Relaxed surfaces of Ba2SrB2O6 (C2/m)

Miller indices refer to the conventional cell with roughly a = 9.9 Å, b = 5.5 Å, c = 7.0 Å, beta = 120.0°. A slab's termination, or an adsorbate's site, needn't be the most stable one. Unless it was free, the lattice is the bulk crystal's, which may come from another functional.

A (001) slab (4 B, 4 Ba, 12 O and 2 Sr atoms), relaxed in r2SCAN:
22
Lattice="5.4919 0 0 -2.746 4.9133 0 0 0 25.5975" pbc="T T F"
Ba 0 0.352 8.032
O 1.557 2.65 8.133
O 3.935 2.65 8.133
B 2.746 1.991 8.322
O 2.746 0.671 8.762
Sr 0 3.396 9.793
O 0 1.047 10.72
B 2.746 4.724 11.342
O -1.55 4.075 11.612
O 1.55 4.075 11.612
Ba 2.746 1.574 11.675
Ba 0 3.733 13.923
O 1.196 1.233 13.986
O 4.296 1.233 13.986
B 0 0.583 14.255
O 2.746 4.26 14.877
Sr 2.746 1.911 15.805
O 0 4.637 16.836
B 0 3.316 17.276
O -1.189 2.657 17.464
O 1.189 2.657 17.464
Ba 0 0.042 17.566

A (11-2) slab (8 B, 8 Ba, 24 O and 4 Sr atoms), relaxed in r2SCAN:
44
Lattice="5.6286 0 0 2.704 9.9384 0 0 0 26.0753" pbc="T T F"
O 8.17 9.624 8.217
O 1.594 4.299 8.448
Ba 5.356 9.664 8.436
O 2.756 2.228 8.792
B 2.734 3.629 8.769
Sr 5.511 5.948 8.758
B 2.564 8.37 8.802
O 3.74 7.643 8.898
Ba 5.671 2.179 9.216
O 3.868 4.243 9.27
O 7.013 7.835 9.338
O 1.556 0.418 10.888
Ba 2.739 6.048 11.084
O 5.555 5.878 11.183
O 4.864 0.739 11.427
Sr 2.967 2.371 11.478
B 3.088 9.898 11.474
O 6.571 3.735 11.62
B 5.5 4.608 11.748
Ba 5.9 8.433 12.16
O 3.096 8.697 12.161
O 4.351 4.193 12.402
O 7.25 6.506 13.674
O 2.876 2.002 13.914
Ba 5.702 2.266 13.915
B 6.101 6.09 14.328
O 5.03 6.964 14.456
O 4.033 0.021 14.648
B 2.885 0.801 14.601
Sr 3.005 8.328 14.597
O 6.046 4.821 14.892
Ba 3.234 4.651 14.991
O 1.713 0.343 15.187
O 4.589 2.864 16.737
O 2.105 6.456 16.805
Ba 5.93 8.52 16.859
O 2.232 3.056 17.177
B 3.409 2.329 17.273
Sr 6.09 4.75 17.318
B 3.239 7.07 17.306
O 3.216 8.471 17.283
Ba 0.617 1.035 17.639
O 4.379 6.4 17.627
O 3.431 1.075 17.859
